Relaxed surfaces of CuTeSeAg3 (I213)

Miller indices refer to the conventional cell with roughly a = 9.9 Å. A slab's termination, or an adsorbate's site, needn't be the most stable one. Unless it was free, the lattice is the bulk crystal's, which may come from another functional.

A (100) slab (36 Ag, 12 Cu, 12 Se and 12 Te atoms), relaxed in r2SCAN+rVV10 with the first 28 atoms held:
72
Lattice="10.0745 0 0 0 10.0745 0 0 0 29.5118" pbc="T T F"
Ag 0 7.556 11.891
Cu 6.334 6.334 12.237
Cu 3.74 8.778 12.237
Ag 5.037 2.519 12.411
Te 7.782 2.292 13.232
Te 2.292 2.745 13.232
Ag 1.47 0 13.459
Ag 5.988 0 13.459
Ag 4.087 5.037 13.459
Ag 8.604 5.037 13.459
Te 2.292 7.329 13.685
Te 7.782 7.782 13.685
Ag 5.037 7.556 14.507
Cu 3.74 1.297 14.681
Cu 6.334 3.74 14.681
Ag 0 2.519 15.027
Se 0.046 5.084 15.931
Se 10.028 10.028 15.931
Ag 7.556 1.47 15.978
Ag 2.519 3.567 15.978
Se 4.991 5.084 16.024
Ag 7.556 5.988 15.978
Ag 2.519 9.124 15.978
Se 5.084 10.028 16.024
Ag 5.037 2.519 16.928
Cu 1.297 1.297 17.275
Cu 8.778 3.74 17.275
Ag 0 7.556 17.448
Te 2.927 7.642 7.746
Te 2.04 2.812 7.774
Te 6.798 2.45 8.054
Te 7.87 7.756 8.109
Ag 7.202 5.109 8.225
Ag 1.442 5.479 8.566
Ag 9.52 3.262 8.776
Ag 4.225 1.868 9.232
Ag 5.296 7.228 9.268
Ag 0.78 8.406 9.269
Cu 1.421 1.164 9.529
Cu 9.105 6.298 9.672
Cu 3.339 9.212 9.662
Ag 8.144 1.042 9.903
Ag 2.448 3.611 10.526
Ag 7.51 3.797 10.753
Ag 2.745 6.717 10.802
Ag 7.451 8.385 10.83
Se 5.127 0.01 10.903
Se 5.024 5.009 10.885
Se 0.102 0.103 11.109
Se 0.067 4.929 11.182
Te 2.756 7.358 18.182
Te 7.347 7.649 18.238
Ag 1.154 5.029 18.48
Ag 6.421 4.946 18.61
Ag 9.293 10.036 18.629
Te 7.377 2.265 18.748
Te 2.851 2.715 18.737
Ag 4.955 0.359 18.922
Cu 8.885 5.942 19.287
Ag 0.029 2.578 19.444
Ag 1.978 0.408 19.83
Ag 3.833 5.511 19.854
Cu 0.989 8.119 19.881
Cu 3.636 8.463 20.193
Ag 7.309 9.281 20.627
Se 10.066 4.811 21.023
Ag 7.522 4.862 21.317
Se 9.922 9.639 21.312
Se 4.932 9.762 21.544
Ag 9.189 7.206 21.574
Ag 5.437 7.234 21.712
Se 5.121 4.749 21.853

A (110) slab (48 Ag, 16 Cu, 16 Se and 16 Te atoms), relaxed in r2SCAN+rVV10 with the first 40 atoms held:
96
Lattice="10.0745 0 0 0 14.2475 0 0 0 28.6475" pbc="T T F"
Ag 5.037 6.015 11.434
Ag 0 13.139 11.434
Ag 7.556 4.602 11.503
Ag 2.519 11.725 11.503
Te 7.782 0.32 12.543
Se 10.028 3.496 12.543
Cu 1.297 5.396 12.543
Te 2.745 7.444 12.543
Se 4.991 10.62 12.543
Cu 6.334 12.52 12.543
Se 5.084 3.562 12.608
Se 0.046 10.686 12.608
Te 2.292 0 12.863
Te 7.329 7.124 12.863
Ag 2.519 2.89 13.215
Ag 7.556 10.013 13.215
Ag 5.037 0.741 13.284
Ag 0 7.865 13.284
Ag 3.567 5.343 14.324
Ag 9.124 5.343 14.324
Ag 4.087 12.467 14.324
Ag 8.604 12.467 14.324
Ag 7.556 0.672 15.432
Ag 0 2.821 15.363
Ag 2.519 7.796 15.432
Ag 5.037 9.944 15.363
Te 7.329 3.562 15.784
Te 2.292 10.686 15.784
Se 0.046 0 16.039
Se 5.084 7.124 16.039
Se 4.991 0.066 16.105
Te 2.745 3.242 16.105
Cu 1.297 5.29 16.105
Se 10.028 7.189 16.105
Te 7.782 10.365 16.105
Cu 6.334 12.413 16.105
Ag 7.556 6.084 17.144
Ag 2.519 13.208 17.144
Ag 5.037 4.671 17.213
Ag 0 11.794 17.213
Ag 3.888 12.627 7.745
Ag 9.901 9.606 8.364
Ag 2.809 0.986 8.5
Ag 5.051 3.12 8.512
Te 2.406 3.781 8.541
Ag 7.628 7.676 8.535
Te 7.286 10.664 8.54
Ag 9.443 12.285 8.517
Te 7.774 3.439 8.773
Te 2.481 10.518 8.754
Se 0.231 0.398 8.913
Se 0.083 7.041 8.931
Se 5.274 0.154 8.985
Se 5.042 7.319 9.019
Cu 6.337 5.427 9.08
Cu 1.747 12.899 9.238
Ag 2.583 6.187 10
Ag 0.017 4.587 10.086
Ag 5 11.702 10.131
Ag 7.442 13.164 10.156
Cu 8.665 10.664 10.737
Ag 1.449 2.002 10.759
Ag 6.407 2.03 10.784
Cu 3.643 3.707 10.762
Ag 1.003 8.874 10.798
Ag 6.347 8.917 10.777
Cu 3.821 14.173 10.847
Cu 8.874 7.022 10.887
Cu 8.858 3.636 17.8
Ag 6.04 8.935 17.849
Cu 3.837 10.788 17.761
Ag 1.37 1.532 17.863
Ag 6.487 1.56 17.888
Cu 3.627 7.146 17.911
Ag 1.31 8.892 17.87
Cu 8.681 14.102 17.886
Ag 2.405 4.645 18.492
Ag 10.038 6.108 18.517
Ag 7.62 11.623 18.648
Ag 5.054 13.222 18.562
Cu 6.784 4.911 19.409
Se 0.005 10.49 19.629
Cu 1.3 12.383 19.568
Se 5.268 3.164 19.735
Se 0.237 3.408 19.663
Se 5.121 10.768 19.716
Te 2.736 0.122 19.874
Te 7.519 7.291 19.894
Ag 0.014 0.442 20.135
Ag 7.846 2.575 20.148
Ag 4.406 5.524 20.13
Te 2.249 7.145 20.107
Ag 2.591 10.133 20.113
Te 7.443 14.028 20.107
Ag 4.863 8.203 20.283
Ag 8.925 5.182 20.903

A (100) slab (36 Ag, 12 Cu, 12 Se and 12 Te atoms), relaxed in r2SCAN+rVV10 with the first 28 atoms held:
72
Lattice="10.0745 0 0 0 10.0745 0 0 0 29.1654" pbc="T T F"
Ag 0 7.556 11.891
Cu 6.334 6.334 12.237
Cu 3.74 8.778 12.237
Ag 5.037 2.519 12.411
Te 7.782 2.292 13.232
Te 2.292 2.745 13.232
Ag 1.47 0 13.459
Ag 5.988 0 13.459
Ag 4.087 5.037 13.459
Ag 8.604 5.037 13.459
Te 2.292 7.329 13.685
Te 7.782 7.782 13.685
Ag 5.037 7.556 14.507
Cu 3.74 1.297 14.681
Cu 6.334 3.74 14.681
Ag 0 2.519 15.027
Se 0.046 5.084 15.931
Se 10.028 10.028 15.931
Ag 7.556 1.47 15.978
Ag 2.519 3.567 15.978
Se 4.991 5.084 16.024
Ag 7.556 5.988 15.978
Ag 2.519 9.124 15.978
Se 5.084 10.028 16.024
Ag 5.037 2.519 16.928
Cu 1.297 1.297 17.275
Cu 8.778 3.74 17.275
Ag 0 7.556 17.448
Ag 0 2.519 7.412
Ag 0 7.556 7.528
Te 2.68 2.155 7.651
Te 7.395 2.882 7.651
Te 2.577 7.04 8.097
Te 7.498 8.072 8.097
Ag 6.686 5.477 8.863
Ag 3.388 9.635 8.863
Cu 1.098 0.877 9.117
Cu 8.977 4.16 9.117
Ag 8.263 0.768 9.207
Ag 1.811 4.27 9.207
Cu 8.919 6.665 9.716
Cu 1.155 8.447 9.716
Ag 5.037 7.556 9.979
Ag 2.973 1.988 10.569
Ag 7.101 3.049 10.569
Se 5.086 0.07 10.869
Se 4.989 4.967 10.869
Se 0.043 0.048 10.979
Se 10.032 4.989 10.979
Ag 2.564 6.474 10.98
Ag 7.511 8.638 10.98
Te 2.752 7.402 18.146
Te 7.322 7.71 18.146
Ag 8.945 0.045 18.461
Ag 1.13 4.992 18.461
Te 7.305 2.402 18.745
Te 2.77 2.635 18.745
Ag 6.144 5.074 18.822
Ag 3.931 10.038 18.822
Cu 8.78 5.927 19.198
Cu 1.294 9.185 19.198
Ag 0 2.519 19.389
Ag 2.533 6.126 20.754
Ag 7.542 8.986 20.754
Se 0.121 0.008 21.054
Se 9.953 5.029 21.054
Ag 0 7.556 21.075
Se 4.924 5.059 21.206
Se 5.15 10.053 21.206
Ag 5.037 7.556 21.27
Ag 7.392 5.837 21.394
Ag 2.682 9.275 21.394

A (301) slab (48 Ag, 16 Cu, 16 Se and 16 Te atoms), relaxed in r2SCAN+rVV10 with the first 32 atoms held:
96
Lattice="10.0745 0 0 5.0373 15.9292 0 0 0 27.1434" pbc="T T F"
Ag 10.075 5.275 11.288
Ag 12.593 8.866 11.483
Ag 4.087 2.389 11.979
Ag 8.604 2.389 11.979
Cu 3.74 6.324 12.003
Cu 8.778 14.384 11.955
Ag 7.556 11.841 12.475
Cu 6.334 0.773 12.728
Se 4.991 12.714 12.717
Ag 5.037 15.433 12.67
Se 10.121 12.685 12.805
Te 2.292 4.492 12.918
Te 7.782 4.922 13.062
Ag 12.593 14.138 13.24
Ag 5.037 9.889 13.374
Ag 5.988 7.168 13.572
Ag 11.545 7.168 13.572
Ag 5.037 4.447 13.77
Ag 2.519 0.198 13.903
Te 7.782 9.414 14.082
Te 12.367 9.844 14.225
Se 10.121 1.652 14.339
Se 4.991 1.622 14.427
Cu 6.334 13.564 14.416
Ag 10.075 14.832 14.474
Ag 7.556 2.495 14.669
Cu 3.74 8.012 15.141
Ag 4.087 11.947 15.165
Ag 8.604 11.947 15.165
Cu 13.815 15.882 15.188
Ag 2.519 5.47 15.66
Ag 10.075 9.062 15.856
Se 4.797 15.092 6.645
Ag 12.464 15.408 7.423
Te 2.28 6.452 7.62
Se 9.899 15.251 7.73
Ag 9.672 1.305 7.927
Te 7.596 7.205 7.904
Cu 8.619 13.413 8.084
Ag 4.244 13.255 8.399
Ag 6.695 15.302 8.406
Ag 12.782 8.974 8.499
Te 6.995 11.618 8.514
Ag 6.589 4.826 8.696
Cu 9.152 5.388 8.726
Ag 4.759 6.908 8.771
Ag 11.246 13.257 8.762
Ag 7.406 2.246 9.398
Se 9.917 3.302 9.412
Se 4.859 3.169 9.54
Cu 10.964 7.172 9.543
Ag 8.081 9.416 9.749
Te 12.828 11.367 9.787
Ag 2.647 4.979 9.977
Cu 10.745 9.947 10.002
Ag 5.064 0.232 10.24
Ag 9.232 12.081 10.314
Ag 6.472 13.465 10.486
Ag 7.436 6.62 10.761
Te 12.808 15.73 10.924
Te 2.282 0.281 11.02
Se 5.028 8.107 11.221
Cu 6.216 3.997 11.298
Se 9.88 8.195 11.326
Se 9.894 6.152 15.826
Se 5.012 6.24 15.946
Cu 6.262 10.201 15.951
Te 12.327 14.1 16.148
Te 7.76 14.557 16.214
Ag 7.447 7.592 16.263
Ag 6.467 0.938 16.691
Ag 9.227 2.313 16.833
Ag 5.042 14.108 16.887
Ag 12.65 9.456 17.091
Cu 10.768 4.406 17.166
Te 2.719 2.888 17.27
Cu 11.346 7.087 17.391
Se 4.845 11.133 17.575
Ag 8.193 5.058 17.651
Se 9.767 11.132 17.703
Ag 7.236 12.128 17.732
Ag 5.181 8.443 17.849
Cu 7.977 9.581 17.949
Ag 1.182 0.808 18.057
Ag 2.845 5.261 18.584
Te 7.106 2.747 18.678
Ag 4.196 1.118 18.769
Ag 11.73 15.041 18.773
Cu 8.706 0.917 19.081
Ag 10.044 8.55 19.097
Ag 9.549 13.21 19.1
Te 7.476 7.394 19.167
Te 2.631 7.838 19.401
Se 4.835 14.935 19.435
Ag 7.355 14.974 19.926
Se 9.81 15.253 20.528

A (310) slab (48 Ag, 16 Cu, 16 Se and 16 Te atoms), relaxed in r2SCAN+rVV10 with the first 42 atoms held:
96
Lattice="10.0745 0 0 -5.0373 15.9292 0 0 0 28.3767" pbc="T T F"
Ag 2.519 11.615 11.486
Te 2.292 14.48 11.574
Ag 5.037 15.331 11.619
Cu 6.334 4.731 12.108
Ag 0.951 8.761 12.084
Ag 6.508 8.761 12.084
Cu -3.74 12.791 12.06
Ag 5.037 2.191 12.549
Te 2.292 3.043 12.594
Ag 2.519 5.907 12.683
Cu -1.297 7.192 12.928
Se 4.991 11.092 12.91
Se 0.046 11.18 12.939
Te 7.782 2.899 13.024
Ag 0 4.673 13.376
Ag 2.519 0.301 13.572
Ag -1.47 13.54 13.677
Ag 4.087 13.54 13.677
Ag -2.519 10.85 13.782
Ag 5.037 6.477 13.978
Te 2.745 8.251 14.33
Se 10.028 0.059 14.444
Cu 3.74 3.958 14.426
Se 0.046 15.9 14.415
Ag 7.556 5.244 14.672
Te 7.329 8.108 14.76
Ag 0 8.959 14.805
Cu 1.297 6.419 15.246
Ag 1.47 2.389 15.27
Ag 5.988 2.389 15.27
Cu -3.74 14.289 15.294
Ag 5.037 11.749 15.735
Te 2.292 12.6 15.78
Ag 2.519 15.464 15.868
Cu 3.74 0.82 16.114
Se -0.046 4.72 16.096
Se 5.084 4.808 16.125
Te -2.292 12.457 16.21
Ag 0 14.231 16.562
Ag 2.519 9.858 16.758
Ag -0.951 7.168 16.863
Ag 3.567 7.168 16.863
Ag 2.873 13.78 7.71
Se 0.41 13.225 7.924
Se 5.373 13.298 8.114
Se 4.849 2.078 8.735
Cu 1.83 11.591 8.843
Se 9.434 1.861 8.92
Ag 0.694 15.569 9.138
Ag -4.11 15.727 9.056
Ag -0.031 9.816 9.297
Te -2.742 9.334 9.419
Ag -2.623 12.15 9.54
Cu 8.355 0.004 9.747
Te 2.646 9.359 9.681
Ag 4.928 10.996 9.928
Cu 4.019 13.457 10.018
Cu 4.868 3.821 10.246
Ag 6.947 2.15 10.362
Ag 3.145 1.33 10.484
Ag 0.007 12.653 10.533
Ag 7.453 6.574 10.59
Ag -0.667 3.746 10.674
Se 4.848 6.059 10.994
Te -2.225 14.523 11.109
Se -0.055 6.32 11.163
Cu -1.479 10.389 11.362
Ag 0.074 0.374 17.043
Ag 2.495 4.517 17.022
Se 5.211 9.601 17.263
Se -0.079 9.64 17.419
Cu 3.9 13.422 17.563
Ag -2.723 14.739 17.852
Te 7.655 1.485 18.009
Ag 5.182 2.883 17.956
Ag 6.327 7.393 17.988
Te 2.415 1.745 18.069
Cu 1.234 7.922 18.279
Cu 1.842 14.908 18.365
Ag -2.654 10.167 18.569
Ag 4.63 0.255 18.674
Cu 4.554 11.208 18.943
Ag -1.039 12.413 18.89
Ag -0.175 5.928 19.318
Se 5.465 13.486 19.338
Te 2.549 6.098 19.41
Ag 3.542 8.738 19.41
Te 7.289 5.476 19.544
Ag 4.052 15.56 19.491
Ag 1.057 10.227 19.83
Ag 2.598 12.8 19.878
Se 0.404 14.176 20.065
Ag -2.105 7.96 20.375
Ag 5.88 10.021 20.928
Te -1.512 10.509 21.124
Te 3.275 10.63 21.434

A (111) slab (48 Ag, 16 Cu, 16 Se and 16 Te atoms), relaxed in r2SCAN+rVV10 with the first 48 atoms held:
96
Lattice="14.2475 0 0 7.1238 12.3387 0 0 0 28.6413" pbc="T T F"
Ag 8.905 2.308 11.619
Ag 4.671 3.473 11.619
Ag 7.796 6.557 11.619
Te 17.489 5.984 12.037
Te 10.686 6.539 12.037
Te 14.568 12.154 12.037
Te 0 0 12.56
Ag 13.139 2.697 12.716
Ag 19.59 10.03 12.716
Ag 10.013 11.951 12.716
Cu 5.396 0.997 12.873
Cu 10.686 4.174 12.873
Cu 5.29 7.167 12.873
Cu 7.124 4.113 12.96
Ag 13.208 5.569 13.017
Ag 17.068 8.654 13.017
Ag 12.467 10.455 13.017
Se 14.248 8.226 13.542
Se 10.686 1.981 13.649
Se 3.496 2.094 13.649
Se 7.189 8.264 13.649
Ag 7.865 1.628 14.227
Ag 4.602 4.713 14.227
Ag 8.905 5.997 14.227
Ag 16.028 6.421 14.527
Ag 11.794 7.586 14.527
Ag 14.92 10.67 14.527
Te 14.568 3.928 14.945
Te 10.365 10.097 14.945
Te 17.809 10.652 14.945
Te 7.124 4.113 15.468
Ag 5.343 1.804 15.625
Ag 10.013 3.725 15.625
Ag 6.015 6.809 15.625
Cu 12.52 5.11 15.781
Cu 17.809 8.287 15.781
Cu 12.413 11.28 15.781
Ag 2.821 0.428 15.925
Ag 12.467 2.229 15.925
Cu 14.248 8.226 15.868
Ag 6.084 9.682 15.925
Se 0 0 16.45
Se 7.189 0.038 16.557
Se 3.562 6.094 16.557
Se 10.62 6.207 16.557
Ag 14.989 5.741 17.135
Ag 11.725 8.826 17.135
Ag 16.028 10.11 17.135
Se 7.361 12.316 7.795
Te 10.223 2.491 8.601
Ag 12.377 0.915 8.885
Ag 14.793 2.459 8.914
Ag 8.878 10.471 8.919
Te 3.562 2.344 9.162
Te 7.044 7.99 9.167
Ag 20.159 10.64 9.534
Ag 9.621 0.171 9.852
Cu 12.187 3.302 10.008
Cu 0.578 0.139 10.144
Cu 3.327 0.054 10.072
Ag 5.799 1.183 10.255
Ag 9.867 4.608 10.302
Ag 5.357 6.02 10.268
Cu 4.919 8.521 10.503
Se 7.134 4.024 10.649
Se 14.146 4.246 10.749
Se 10.731 10.205 10.773
Se 17.518 10.165 10.75
Ag 1.785 2.228 11.435
Ag 8.12 9.601 11.45
Ag 11.644 0.233 11.66
Ag 9.285 9.943 17.584
Ag 14.915 3.011 17.738
Ag 18.455 11.256 17.665
Cu 1.498 0.451 18.133
Te 10.407 1.835 18.054
Te 7.248 7.907 18.068
Te 3.464 2.199 18.277
Ag 9.88 4.511 18.376
Ag 17.147 7.776 18.425
Te 14.292 8.214 18.391
Ag 13.2 10.966 18.409
Ag 12.395 6.027 18.455
Ag 6.871 10.664 18.506
Ag 13.061 0.957 18.639
Cu 12.207 3.379 18.897
Cu 10.874 12.122 18.852
Cu 5.183 8.845 19.07
Se 11.09 9.984 19.672
Se 13.979 4.496 19.842
Se 17.627 9.995 19.872
Ag 8.88 11.064 20.443
Ag 1.916 1.525 20.463
Ag 19.647 11.288 20.757
Ag 13.546 2.282 21.02
Te 0.211 0.084 22.222
